Relaxed point defects in Bi3SbTe6 (P21/m)

Each is one defect in a periodic cell, named by the atoms that it adds and removes. Nearby atoms may have rearranged, and its site needn't be the most stable one. Unless it was free, the lattice is the bulk crystal's, which may come from another functional.

Te in place of one Sb atom (Bi48Sb15Te97, atomic moments summing to 0.6 μB), relaxed in r2SCAN+rVV10:
160
Lattice="0 17.3614 0 -8.6963 8.6807 -12.5833 -17.3411 8.6807 12.6204" pbc="T T T"
Te -9.57 11.862 -11.117
Te -9.571 16.203 -11.109
Te -9.568 20.547 -11.115
Te -9.565 24.884 -11.117
Te -6.691 9.701 -9.31
Te -6.686 14.037 -9.308
Te -6.699 18.377 -9.309
Te -6.701 22.718 -9.316
Bi -9.491 9.702 -8.416
Bi -9.486 14.043 -8.422
Bi -9.494 18.39 -8.405
Bi -9.496 22.722 -8.407
Bi -6.041 7.519 -7.13
Bi -6.047 11.863 -7.108
Bi -6.046 16.204 -7.115
Bi -6.044 20.545 -7.123
Te -9.131 11.862 -6.4
Te -9.124 16.199 -6.397
Te -9.119 20.548 -6.385
Te -9.121 24.884 -6.396
Te -12.604 14.115 -6.159
Te -12.596 18.441 -6.161
Te -12.602 22.776 -6.168
Te -12.605 27.126 -6.168
Bi -15.674 14.111 -5.447
Bi -15.666 18.449 -5.444
Bi -15.684 22.782 -5.442
Bi -15.681 27.113 -5.441
Te -5.709 5.347 -4.885
Te -5.717 9.677 -4.878
Te -5.714 14.03 -4.867
Te -5.714 18.374 -4.877
Te -18.727 22.767 -4.862
Te -18.728 27.079 -4.863
Te -18.717 14.071 -4.832
Te -18.694 18.477 -4.826
Bi -12.227 24.949 -4.158
Bi -12.244 11.931 -4.142
Bi -12.254 16.273 -4.127
Bi -12.232 20.612 -4.143
Te -15.048 11.925 -3.255
Te -15.034 20.611 -3.256
Te -15.027 24.94 -3.256
Te -15.058 16.271 -3.244
Te -8.897 7.551 -2.716
Te -8.897 11.895 -2.716
Te -21.956 16.193 -2.674
Te -8.902 16.25 -2.719
Te -21.923 20.524 -2.658
Te -8.915 20.584 -2.697
Te -21.92 24.8 -2.659
Te -21.961 29.157 -2.704
Bi -6.878 5.377 -1.804
Bi -6.88 9.714 -1.799
Bi -19.944 14.009 -1.805
Bi -6.89 14.061 -1.794
Bi -19.897 18.35 -1.76
Bi -6.889 18.41 -1.806
Bi -19.855 22.652 -1.755
Bi -19.919 26.99 -1.791
Te -12.166 9.725 -1.456
Te -12.173 22.755 -1.463
Te -12.164 14.068 -1.45
Te -12.192 18.422 -1.413
Te -4.768 11.888 -0.859
Te -17.854 16.092 -0.891
Te -4.769 16.226 -0.862
Te -4.762 20.561 -0.857
Te -17.795 29.185 -0.856
Te -4.763 7.54 -0.848
Te -17.747 20.465 -0.823
Te -17.777 24.852 -0.846
Sb -10.48 7.568 -0.353
Sb -10.479 11.907 -0.356
Sb -10.473 16.26 -0.353
Sb -23.525 16.175 -0.309
Sb -23.521 20.526 -0.31
Sb -10.51 20.607 -0.328
Sb -23.548 24.869 -0.33
Sb -23.512 29.197 -0.337
Sb -2.551 5.347 0.374
Sb -2.546 9.691 0.374
Sb -15.595 13.907 0.358
Sb -2.55 14.035 0.364
Sb -2.548 18.365 0.361
Sb -15.421 22.683 0.425
Sb -15.56 27.034 0.383
Te -15.51 18.141 0.481
Te -8.263 5.361 0.873
Te -8.276 9.695 0.879
Te -8.292 14.042 0.891
Te -21.282 18.336 0.917
Te -8.276 18.386 0.874
Te -21.231 22.626 0.932
Te -21.295 26.975 0.89
Te -21.336 31.316 0.889
Te -13.888 11.838 1.494
Te -13.835 16.099 1.486
Te -13.845 24.92 1.492
Te -13.653 20.754 1.622
Bi -6.153 7.524 1.836
Bi -6.157 11.865 1.823
Bi -19.212 16.1 1.793
Bi -6.158 16.208 1.819
Bi -19.134 20.489 1.833
Bi -6.152 20.546 1.821
Bi -19.131 24.807 1.838
Bi -19.187 29.142 1.824
Te -4.137 5.337 2.736
Te -4.135 9.689 2.734
Te -17.169 13.948 2.72
Te -4.136 14.022 2.725
Te -4.134 18.361 2.723
Te -17.091 22.645 2.741
Te -17.142 26.997 2.743
Te -17.112 18.209 2.762
Te -11.029 9.732 3.318
Te -11.105 14.094 3.27
Te -10.982 18.439 3.292
Te -10.912 22.813 3.353
Bi -13.782 18.447 4.166
Bi -13.739 22.754 4.152
Bi -13.823 9.708 4.251
Bi -13.88 14.047 4.268
Te -7.311 7.598 4.905
Te -7.316 11.936 4.896
Te -20.336 16.235 4.899
Te -7.328 16.277 4.888
Te -20.342 20.583 4.925
Te -7.305 20.614 4.906
Te -20.34 24.91 4.918
Te -20.343 29.243 4.906
Bi -10.362 7.594 5.539
Bi -10.361 11.913 5.485
Bi -10.37 16.248 5.471
Bi -10.344 20.593 5.508
Te -13.448 16.27 6.206
Te -13.439 20.58 6.191
Te -13.415 7.574 6.267
Te -13.424 11.88 6.266
Te -16.934 14.046 6.425
Te -16.946 18.418 6.405
Te -16.929 22.759 6.443
Te -16.929 27.071 6.442
Bi -20.016 14.057 7.147
Bi -20.016 18.408 7.154
Bi -20.008 22.75 7.164
Bi -20.013 27.08 7.157
Bi -16.569 16.238 8.429
Bi -16.569 20.584 8.445
Bi -16.563 11.883 8.463
Bi -16.565 24.915 8.478
Te -19.368 11.889 9.343
Te -19.362 16.213 9.335
Te -19.366 20.559 9.35
Te -19.372 24.915 9.36
Te -16.507 9.681 11.185
Te -16.517 14.004 11.162
Te -16.524 18.327 11.161
Te -16.516 22.693 11.172

Te in place of one Sb atom (Bi18Sb5Te37, charge +3), relaxed in HSE06:
60
Lattice="13.0187 0 -0.0185 0 13.0211 0 -4.3224 0 12.6018" pbc="T T T"
Te 11.696 1.331 -0.004
Sb 10.79 5.445 0.326
Sb 10.783 9.754 0.51
Te 4.737 1.031 0.868
Te 4.758 5.373 0.887
Te 4.694 9.613 1.04
Bi 6.949 3.152 1.569
Te -0.441 3.454 1.573
Te 12.256 7.543 1.587
Bi 7.085 7.486 1.794
Te -0.363 11.613 1.846
Te 8.99 0.79 1.881
Bi 6.64 11.743 1.973
Te 9.037 5.255 2.533
Te 8.931 9.696 2.687
Te 1.452 9.87 3.138
Te 1.922 1.097 3.33
Te 1.845 5.53 3.339
Bi -0.862 1.137 4.266
Bi -0.892 5.52 4.448
Te 5.602 3.297 4.732
Bi -1.13 9.76 4.663
Te 5.585 7.668 4.87
Te 5.519 11.887 4.891
Bi 2.641 3.284 5.371
Bi 2.553 12.008 5.573
Bi 2.656 7.559 5.679
Te 8.987 1.07 6.082
Te 9.055 5.503 6.201
Te -0.437 3.236 6.287
Te 8.989 9.774 6.326
Te -0.503 12.083 6.363
Te -0.428 7.568 6.512
Bi 5.982 1.164 6.962
Bi 6.021 5.446 6.953
Bi 5.916 9.752 7.165
Te 2.976 1.134 7.619
Te 3.019 5.442 7.659
Te 2.941 9.795 7.785
Bi 9.445 3.251 8.054
Bi 9.387 12.001 8.203
Bi 9.434 7.587 8.307
Te 6.696 3.264 9.087
Te 6.657 7.541 9.225
Te 6.644 12.038 9.179
Te -0.219 3.228 9.924
Te -0.31 11.871 9.981
Te -0.275 7.697 10.057
Bi 1.756 1.095 10.822
Bi 1.842 5.428 10.867
Te -3.387 5.396 11.041
Bi 1.649 9.682 10.954
Te -3.28 1.061 11.138
Te -3.597 9.709 11.115
Te 3.866 3.272 11.491
Te 3.953 7.582 11.706
Te 4.205 12.356 12.181
Sb -1.633 3.375 12.332
Sb -2.032 7.564 12.281
Sb -1.845 11.709 12.305

Te in place of one Sb atom (Bi18Sb5Te37, charge +1), relaxed in HSE06:
60
Lattice="13.0187 0 -0.0185 0 13.0211 0 -4.3224 0 12.6018" pbc="T T T"
Sb 10.645 5.523 0.4
Sb 10.702 9.822 0.433
Te 10.861 1.145 0.552
Te 4.755 1.07 0.845
Te 4.78 5.408 0.912
Te 4.786 9.77 0.919
Te 12.388 3.362 1.622
Te 12.229 7.628 1.572
Bi 6.936 3.232 1.68
Bi 6.955 7.577 1.739
Te -0.569 11.876 1.682
Bi 6.94 11.911 1.691
Te 9.019 1.083 2.624
Te 8.927 5.383 2.623
Te 8.94 9.782 2.632
Te 1.717 5.405 3.215
Te 1.668 9.88 3.187
Te 1.95 1.126 3.304
Bi -0.794 1.144 4.359
Bi -0.939 5.491 4.444
Bi -0.969 9.807 4.469
Te 5.634 3.269 4.79
Te 5.611 7.602 4.816
Te 5.629 11.922 4.797
Bi 2.639 3.283 5.414
Bi 2.629 11.964 5.418
Bi 2.61 7.611 5.48
Te 9.119 1.065 6.282
Te -0.401 3.287 6.343
Te 9.113 5.421 6.325
Te 9.109 9.733 6.339
Te -0.405 12.007 6.348
Te -0.409 7.637 6.406
Bi 6.022 1.091 6.978
Bi 6.02 5.438 7.002
Bi 6.008 9.766 7.012
Te 3.016 1.11 7.61
Te 3.01 5.501 7.618
Te 3.004 9.744 7.621
Bi 9.431 3.228 8.294
Bi 9.43 11.916 8.305
Bi 9.445 7.564 8.356
Te 6.646 3.237 9.167
Te 6.647 7.579 9.192
Te 6.642 11.939 9.172
Te -0.207 3.247 9.937
Te -0.212 11.881 9.933
Te -0.218 7.565 9.993
Bi 1.821 1.062 10.821
Bi 1.814 5.4 10.882
Bi 1.808 9.756 10.878
Te -3.465 1.035 11.134
Te -3.482 5.37 11.131
Te -3.49 9.71 11.126
Te 3.964 3.219 11.652
Te 4.013 7.573 11.712
Te 3.966 11.92 11.661
Sb -1.809 3.162 12.22
Sb -1.879 7.499 12.235
Sb -1.829 11.837 12.211

Te in place of one Sb atom (Bi18Sb5Te37, atomic moments summing to 0.6 μB), relaxed in HSE06:
60
Lattice="13.0187 0 -0.0185 0 13.0211 0 -4.3224 0 12.6018" pbc="T T T"
Sb 10.673 5.448 0.42
Sb 10.507 9.719 0.371
Te 10.584 0.931 0.465
Te 4.721 1.012 0.858
Te 4.75 5.312 0.891
Te 4.681 9.645 0.882
Te 12.182 7.633 1.513
Te 12.175 11.858 1.488
Bi 6.904 3.174 1.696
Te 12.384 3.528 1.678
Bi 6.904 7.488 1.72
Bi 6.815 11.812 1.698
Te 8.911 0.931 2.64
Te 8.918 5.33 2.62
Te 8.861 9.68 2.635
Te 1.984 1.189 3.323
Te 1.856 9.877 3.326
Te 2.022 5.577 3.378
Bi -0.782 1.24 4.258
Bi -0.76 5.527 4.259
Bi -0.876 9.865 4.394
Te 5.647 3.297 4.835
Te 5.62 7.65 4.837
Te 5.626 11.966 4.828
Bi 2.661 3.355 5.509
Bi 2.626 7.71 5.543
Bi 2.628 12.031 5.487
Te 9.098 1.126 6.279
Te -0.418 3.353 6.26
Te 9.11 5.464 6.296
Te -0.419 7.714 6.343
Te 9.107 9.8 6.302
Te -0.436 12.09 6.281
Bi 6.027 1.138 7.032
Bi 6.036 5.498 7.024
Bi 6.022 9.821 7.059
Te 3.033 1.172 7.692
Te 3.035 5.53 7.701
Te 3.049 9.898 7.744
Bi 9.441 3.306 8.289
Bi 9.476 7.635 8.29
Bi 9.467 11.99 8.277
Te 6.667 3.287 9.191
Te 6.695 7.622 9.213
Te 6.699 11.969 9.215
Te -0.235 3.171 9.934
Te -0.235 7.457 9.931
Te -0.237 11.833 9.915
Bi 1.774 1.01 10.822
Bi 1.777 5.329 10.847
Bi 1.785 9.686 10.842
Te -3.508 0.997 11.105
Te -3.512 5.325 11.079
Te -3.485 9.659 11.093
Te 3.959 3.121 11.682
Te 3.941 7.516 11.68
Te 3.876 11.8 11.668
Sb -1.898 3.14 12.201
Sb -1.873 7.473 12.192
Sb -1.859 11.811 12.187

Te in place of one Sb atom (Bi18Sb5Te37, charge -1), relaxed in HSE06:
60
Lattice="13.0187 0 -0.0185 0 13.0211 0 -4.3224 0 12.6018" pbc="T T T"
Te 10.601 0.796 0.368
Sb 10.707 5.398 0.445
Sb 10.517 9.684 0.366
Te 4.715 0.984 0.842
Te 4.733 5.267 0.897
Te 4.614 9.583 0.853
Te 12.169 11.798 1.446
Te 12.179 7.628 1.478
Bi 6.923 3.144 1.682
Bi 6.887 7.47 1.714
Bi 6.799 11.792 1.673
Te -0.519 3.667 1.789
Te 8.915 0.853 2.534
Te 8.917 5.316 2.625
Te 8.849 9.65 2.619
Te 2.006 1.23 3.333
Te 1.882 9.882 3.386
Te 2.174 5.687 3.498
Bi -0.788 1.309 4.16
Bi -0.651 5.54 4.182
Bi -0.868 9.887 4.425
Te 5.657 3.302 4.847
Te 5.616 11.969 4.833
Te 5.627 7.672 4.867
Bi 2.619 12.064 5.516
Bi 2.684 3.383 5.554
Bi 2.632 7.77 5.649
Te -0.418 3.367 6.217
Te -0.455 12.167 6.239
Te 9.084 1.138 6.279
Te 9.113 5.473 6.314
Te 9.102 9.808 6.307
Te -0.393 7.81 6.4
Bi 6.028 1.143 7.029
Bi 6.048 5.513 7.029
Bi 6.024 9.844 7.074
Te 3.039 1.201 7.716
Te 3.046 5.532 7.752
Te 3.089 10.006 7.828
Bi 9.435 3.317 8.314
Bi 9.494 7.649 8.302
Bi 9.486 12.008 8.274
Te 6.66 3.282 9.189
Te 6.702 7.629 9.217
Te 6.724 11.983 9.225
Te -0.27 3.142 9.911
Te -0.295 7.377 9.913
Te -0.273 11.816 9.887
Bi 1.754 0.99 10.8
Bi 1.749 5.305 10.841
Bi 1.739 9.664 10.813
Te -3.526 0.986 11.103
Te -3.549 5.293 11.076
Te -3.5 9.639 11.088
Te 3.783 11.726 11.625
Te 3.93 3.089 11.66
Te 3.884 7.482 11.671
Sb -1.923 3.148 12.19
Sb -1.874 7.47 12.204
Sb -1.872 11.801 12.171

One interstitial Te atom (Bi18Sb6Te37), loosely relaxed in r2SCAN+rVV10:
61
Lattice="13.0187 0 -0.0185 0 13.0211 0 -4.3224 0 12.6018" pbc="T T T"
Sb 10.651 1.119 0.301
Sb 10.59 5.461 0.315
Sb 10.675 9.815 0.286
Te 4.781 1.026 0.798
Te 4.775 9.7 0.8
Te 4.74 5.372 0.959
Te 12.244 3.266 1.475
Te 12.25 7.583 1.472
Te 12.282 11.935 1.492
Bi 6.961 11.861 1.614
Bi 6.924 3.175 1.76
Bi 6.93 7.541 1.782
Te 8.961 0.989 2.587
Te 8.977 9.74 2.574
Te 8.948 5.363 2.65
Te 1.895 1.136 3.288
Te 1.989 5.433 3.347
Te 1.898 9.71 3.304
Bi -0.886 1.165 4.244
Bi -0.886 9.814 4.248
Bi -0.824 5.487 4.256
Te 5.56 0.333 4.44
Te 5.528 10.493 4.394
Te 5.682 3.503 4.961
Te 5.697 7.274 5.016
Bi 2.731 11.934 5.35
Bi 2.657 3.266 5.525
Bi 2.657 7.576 5.55
Te -0.317 11.981 6.215
Te 9.098 1.08 6.321
Te -0.433 3.301 6.277
Te -0.438 7.632 6.279
Te 9.091 9.664 6.318
Te 9.035 5.361 6.382
Bi 6.05 9.57 7.217
Bi 6.07 1.207 7.265
Bi 6.058 5.369 7.45
Te 3.032 1.04 7.706
Te 3.024 9.796 7.708
Te 2.974 5.403 7.81
Bi 9.557 11.874 8.278
Bi 9.631 3.2 8.368
Bi 9.597 7.53 8.358
Te 6.748 11.894 9.214
Te 6.844 7.536 9.51
Te 6.893 3.205 9.55
Te -0.17 3.213 9.922
Te -0.184 7.494 9.916
Te -0.185 11.865 9.866
Bi 1.844 1.027 10.726
Bi 1.827 9.691 10.733
Bi 1.833 5.37 10.867
Te -3.417 0.973 11.072
Te -3.421 5.326 11.118
Te -3.433 9.686 11.062
Te 4.02 11.856 11.574
Te 3.986 3.185 11.704
Te 3.979 7.535 11.722
Sb -1.784 11.792 12.218
Sb -1.787 3.101 12.26
Sb -1.787 7.458 12.265

One interstitial Te atom (Bi18Sb6Te37, charge -1, atomic moments summing to 0.6 μB), relaxed in r2SCAN+rVV10:
61
Lattice="13.0187 0 -0.0185 0 13.0211 0 -4.3224 0 12.6018" pbc="T T T"
Sb 10.593 1.224 0.28
Sb 10.611 9.891 0.285
Sb 10.606 5.569 0.355
Te 4.714 1.138 0.797
Te 4.576 5.437 0.78
Te 4.704 9.804 0.906
Te 12.163 12.038 1.419
Te 12.181 3.317 1.533
Bi 6.894 3.366 1.593
Te 12.131 7.705 1.602
Bi 6.817 7.531 1.674
Bi 6.86 11.986 1.668
Te 8.802 1.274 2.524
Te 8.796 9.714 2.547
Te 8.88 5.461 2.636
Te 2.103 1.063 3.251
Te 1.954 5.43 3.267
Te 1.885 9.761 3.315
Bi -0.733 1.036 4.254
Bi -0.795 5.429 4.386
Te 9.778 11.919 4.381
Te 5.762 3.212 4.739
Bi -0.836 9.782 4.654
Te 5.755 7.556 4.767
Te 5.814 11.882 4.772
Bi 2.734 3.224 5.43
Bi 2.802 11.895 5.383
Bi 2.716 7.57 5.456
Te -0.292 3.208 6.285
Te 9.25 5.39 6.433
Te -0.135 12.042 6.411
Te 9.272 1.083 6.473
Te -0.206 7.417 6.487
Te 9.315 9.592 6.523
Bi 6.124 1.06 6.984
Bi 6.132 5.376 6.978
Bi 6.121 9.701 7.019
Te 3.111 1.067 7.636
Te 3.135 5.39 7.679
Te 3.122 9.748 7.682
Bi 9.489 3.262 8.536
Bi 9.483 11.866 8.525
Bi 9.457 7.471 8.595
Te 6.615 3.217 9.216
Te 6.571 7.522 9.228
Te 6.613 11.892 9.202
Te -0.34 3.278 9.916
Te -0.306 11.955 9.949
Te -0.387 7.692 10.022
Bi 1.779 1.145 10.724
Bi 1.706 5.477 10.685
Bi 1.751 9.781 10.821
Te -3.53 1.059 11.137
Te -3.563 5.38 11.237
Te -3.564 9.733 11.174
Te 3.878 3.353 11.494
Te 3.888 7.591 11.6
Te 3.932 11.97 11.598
Sb -1.884 11.897 12.312
Sb -1.839 3.217 12.36
Sb -1.94 7.513 12.422

One interstitial Te atom (Bi18Sb6Te37, charge +1, atomic moments summing to 0.6 μB), relaxed in r2SCAN+rVV10:
61
Lattice="13.0187 0 -0.0185 0 13.0211 0 -4.3224 0 12.6018" pbc="T T T"
Sb 10.691 9.817 0.24
Sb 10.623 1.141 0.314
Sb 10.553 5.463 0.338
Te 4.753 1.025 0.817
Te 4.767 9.723 0.803
Te 4.734 5.396 0.948
Te 12.223 3.28 1.487
Te 12.25 7.601 1.46
Te 12.283 11.95 1.464
Bi 6.994 11.86 1.56
Bi 6.901 3.203 1.74
Bi 6.951 7.566 1.748
Te 9.012 9.76 2.537
Te 8.928 1.013 2.6
Te 8.919 5.374 2.668
Te 1.865 1.151 3.322
Te 1.968 5.468 3.345
Te 2.052 9.773 3.349
Bi -0.932 1.187 4.238
Bi -0.784 9.783 4.167
Bi -0.841 5.489 4.29
Te 5.339 0.195 4.447
Te 5.852 10.44 4.414
Te 5.698 3.394 4.938
Te 5.671 7.297 4.949
Bi 2.634 3.315 5.508
Bi 2.577 12.044 5.504
Bi 2.654 7.597 5.559
Te -0.427 11.969 6.197
Te 9.062 1.026 6.314
Te -0.429 3.297 6.293
Te -0.419 7.655 6.276
Te 9.118 9.595 6.348
Te 9.097 5.334 6.382
Bi 6.033 1.158 7.267
Bi 6.091 9.53 7.295
Bi 6.098 5.346 7.385
Te 3.052 9.821 7.714
Te 2.994 1.13 7.751
Te 3.037 5.429 7.82
Bi 9.558 11.82 8.287
Bi 9.621 3.133 8.361
Bi 9.633 7.465 8.4
Te 6.745 11.855 9.231
Te 6.848 3.188 9.486
Te 6.851 7.463 9.506
Te -0.179 3.234 9.917
Te -0.179 7.519 9.92
Te -0.181 11.887 9.862
Bi 1.834 9.717 10.733
Bi 1.81 1.049 10.752
Bi 1.835 5.389 10.858
Te -3.428 0.983 11.073
Te -3.425 5.317 11.13
Te -3.436 9.681 11.053
Te 4.042 11.888 11.538
Te 3.997 3.207 11.7
Te 3.994 7.55 11.69
Sb -1.785 11.791 12.215
Sb -1.769 3.097 12.265
Sb -1.798 7.455 12.266

One interstitial Te atom (Bi18Sb6Te37, charge +4), relaxed in HSE06:
61
Lattice="13.0187 0 -0.0185 0 13.0211 0 -4.3224 0 12.6018" pbc="T T T"
Sb 10.326 1.48 0.216
Sb 10.26 9.481 0.248
Sb 10.585 5.486 0.396
Te 4.742 1.066 0.854
Te 4.671 5.426 0.941
Te 4.776 9.756 0.865
Te 12.157 3.312 1.457
Te 12.151 7.615 1.475
Bi 6.848 11.92 1.736
Bi 6.861 3.299 1.764
Bi 6.879 7.523 1.792
Te 1.233 12.041 1.84
Te 11.511 12.031 1.951
Te 8.859 1.13 2.592
Te 8.844 9.709 2.65
Te 8.917 5.402 2.67
Te 1.801 9.74 3.298
Te 1.828 1.283 3.368
Te 2.051 5.427 3.424
Bi -0.741 5.498 4.294
Bi -1.04 1.283 4.38
Bi -1.026 9.736 4.39
Te 5.674 3.266 4.838
Te 5.728 7.564 4.838
Te 5.638 11.902 4.834
Bi 2.757 3.406 5.738
Bi 2.799 7.475 5.659
Bi 2.712 11.961 5.697
Te 9.144 1.086 6.243
Te -0.464 12.012 6.188
Te -0.37 3.369 6.346
Te 9.212 5.381 6.329
Te -0.329 7.613 6.32
Te 9.155 9.715 6.274
Bi 6.126 1.054 7.009
Bi 6.246 5.407 7.012
Bi 6.124 9.776 7.053
Te 3.142 1.079 7.746
Te 3.124 9.793 7.724
Te 3.171 5.486 7.801
Bi 9.568 11.914 8.201
Bi 9.527 3.206 8.319
Bi 9.545 7.569 8.326
Te 6.731 3.202 9.193
Te 6.753 7.585 9.209
Te 6.794 11.921 9.17
Te 0.203 11.899 9.521
Te -0.236 3.201 9.98
Te -0.239 7.61 9.975
Bi 1.887 1.054 10.876
Bi 1.506 5.414 10.876
Bi 1.91 9.768 10.875
Te -3.373 9.787 11.049
Te -3.512 5.356 11.073
Te -3.367 0.94 11.169
Te 4.022 3.316 11.709
Te 4.073 7.558 11.728
Te 3.984 11.911 11.708
Sb -1.423 11.823 11.767
Sb -1.966 7.518 12.208
Sb -1.903 3.162 12.259

One interstitial Te atom (Bi18Sb6Te37, charge +3, atomic moments summing to 0.6 μB), relaxed in HSE06:
61
Lattice="13.0187 0 -0.0185 0 13.0211 0 -4.3224 0 12.6018" pbc="T T T"
Sb 10.591 1.244 0.289
Sb 10.623 5.575 0.285
Sb 10.591 9.855 0.273
Te 4.743 5.467 0.916
Te 4.778 1.291 0.993
Te 4.801 9.766 1.009
Te 12.212 7.686 1.44
Te 12.181 12.001 1.409
Te 12.201 3.37 1.468
Bi 6.974 7.61 1.72
Bi 7.04 3.393 1.794
Bi 7.083 11.995 1.771
Te 3.235 12.127 2.37
Te 9.011 1.175 2.614
Te 9.043 5.523 2.602
Te 8.994 9.804 2.596
Te 1.75 1.444 3.058
Te 2.097 5.37 3.453
Te 1.987 9.716 3.47
Bi -0.738 5.41 4.243
Bi -0.854 9.802 4.318
Bi -0.947 1.053 4.359
Te 5.677 3.157 4.873
Te 5.691 7.544 4.882
Te 5.612 11.882 4.951
Bi 2.739 3.229 5.609
Bi 2.761 7.431 5.646
Bi 2.7 11.793 6.003
Te 9.109 0.978 6.235
Te 9.125 5.334 6.185
Te -0.398 7.595 6.243
Te 9.108 9.69 6.233
Te -0.404 3.238 6.258
Te -0.428 11.932 6.347
Bi 6.151 5.346 7.001
Bi 6.113 1.02 7.132
Bi 6.138 9.683 7.1
Te 3.104 5.328 7.75
Te 3.133 1.068 7.896
Te 3.132 9.626 7.901
Bi 9.594 3.177 8.172
Bi 9.592 7.477 8.182
Bi 9.553 11.826 8.23
Te 6.847 3.217 9.226
Te 6.828 7.497 9.199
Te 6.807 11.859 9.256
Te -0.22 3.271 9.969
Te -0.212 7.67 9.959
Te -0.292 11.99 10.065
Bi 1.756 1.114 10.891
Bi 1.753 5.465 10.902
Te -3.697 9.597 10.923
Bi 1.716 9.862 10.92
Te -3.688 1.155 10.953
Te -3.518 5.412 10.994
Te 3.961 3.285 11.681
Te 3.953 7.633 11.67
Te 3.998 11.996 11.711
Sb -2.347 11.872 12.071
Sb -1.98 3.215 12.164
Sb -1.947 7.528 12.165

One interstitial Te atom (Bi18Sb6Te37, charge +2), relaxed in HSE06:
61
Lattice="13.0187 0 -0.0185 0 13.0211 0 -4.3224 0 12.6018" pbc="T T T"
Sb 11.001 1.13 0.178
Sb 10.462 5.557 0.382
Te 4.671 1.138 0.819
Te 4.726 9.783 0.841
Te 4.769 5.379 1.029
Te 12.212 3.36 1.446
Bi 6.83 11.932 1.417
Te 12.236 7.641 1.508
Te -0.507 12.009 1.497
Bi 6.85 3.274 1.775
Bi 6.745 7.503 1.884
Te 8.961 9.807 2.049
Te 9.084 1.011 2.374
Te 8.868 5.427 2.709
Te 2.027 1.162 3.41
Te 1.938 5.471 3.419
Te 2.057 9.772 3.416
Te 9.294 11.698 4.05
Bi -0.753 1.157 4.324
Bi -0.72 9.827 4.339
Bi -0.804 5.488 4.421
Te 5.625 11.947 4.874
Te 5.641 3.266 4.968
Te 5.63 7.531 4.987
Bi 2.692 11.956 5.519
Bi 2.654 3.293 5.579
Bi 2.636 7.607 5.624
Te 9.05 1.073 6.275
Te -0.429 3.281 6.345
Te 9.104 9.639 6.328
Te -0.395 12.003 6.303
Te 9.055 5.364 6.406
Te -0.42 7.664 6.367
Bi 5.979 1.058 7.092
Bi 6.028 9.79 7.062
Bi 5.986 5.393 7.211
Te 3.003 1.107 7.748
Te 3.029 9.808 7.746
Te 2.994 5.445 7.841
Bi 9.515 11.888 8.198
Bi 9.465 3.165 8.349
Bi 9.433 7.367 8.507
Te 6.72 3.184 9.337
Te 6.651 7.612 9.307
Te 6.795 11.898 9.28
Te -0.242 3.396 9.928
Te -0.238 11.95 9.919
Te -0.308 7.53 10.054
Bi 1.783 1.14 10.74
Bi 1.759 9.772 10.75
Bi 1.823 5.465 10.9
Te -3.419 1.049 11.086
Te -3.628 5.406 11.115
Te -3.371 9.7 11.127
Te 3.838 11.981 11.411
Te 3.947 3.24 11.778
Te 3.904 7.661 11.885
Sb -1.866 3.168 12.191
Sb -1.975 7.43 12.325
Sb -1.724 11.91 12.306
Sb 7.018 9.902 12.557

One interstitial Te atom (Bi18Sb6Te37, charge +1, atomic moments summing to 0.6 μB), relaxed in HSE06:
61
Lattice="13.0187 0 -0.0185 0 13.0211 0 -4.3224 0 12.6018" pbc="T T T"
Sb 10.686 9.814 0.298
Sb 10.611 1.132 0.363
Sb 10.55 5.461 0.387
Te 4.783 1.028 0.814
Te 4.792 9.731 0.791
Te 4.762 5.403 0.91
Te 12.226 7.598 1.449
Te 12.196 3.271 1.478
Bi 7.006 11.862 1.543
Te 12.264 11.95 1.454
Bi 6.907 3.199 1.731
Bi 6.953 7.568 1.735
Te 8.99 9.767 2.539
Te 8.919 1.018 2.6
Te 8.91 5.385 2.662
Te 1.877 1.166 3.35
Te 1.98 5.472 3.365
Te 2.063 9.78 3.363
Bi -0.895 1.198 4.244
Bi -0.741 9.788 4.172
Bi -0.799 5.493 4.283
Te 5.335 0.142 4.433
Te 5.886 10.43 4.419
Te 5.688 3.363 4.986
Te 5.663 7.312 4.982
Bi 2.646 3.328 5.519
Bi 2.566 12.064 5.493
Bi 2.666 7.606 5.56
Te -0.42 7.661 6.246
Te -0.417 11.978 6.172
Te 9.063 1.028 6.349
Te -0.431 3.307 6.268
Te 9.078 5.329 6.413
Te 9.108 9.592 6.381
Bi 6.016 1.166 7.255
Bi 6.074 9.513 7.305
Bi 6.074 5.345 7.38
Te 2.999 1.135 7.723
Te 3.06 9.836 7.677
Te 3.029 5.436 7.784
Bi 9.515 11.817 8.289
Bi 9.582 3.138 8.364
Bi 9.595 7.459 8.402
Te 6.733 11.846 9.209
Te 6.842 3.18 9.469
Te 6.857 7.454 9.508
Te -0.166 3.227 9.909
Te -0.167 7.513 9.91
Te -0.165 11.887 9.859
Bi 1.826 9.717 10.743
Bi 1.807 1.05 10.769
Bi 1.831 5.389 10.865
Te -3.409 0.984 11.089
Te -3.414 5.315 11.139
Te -3.419 9.678 11.076
Te 4.024 11.88 11.546
Te 3.977 3.205 11.734
Te 3.974 7.547 11.717
Sb -1.763 3.095 12.203
Sb -1.784 7.457 12.205
Sb -1.773 11.791 12.159
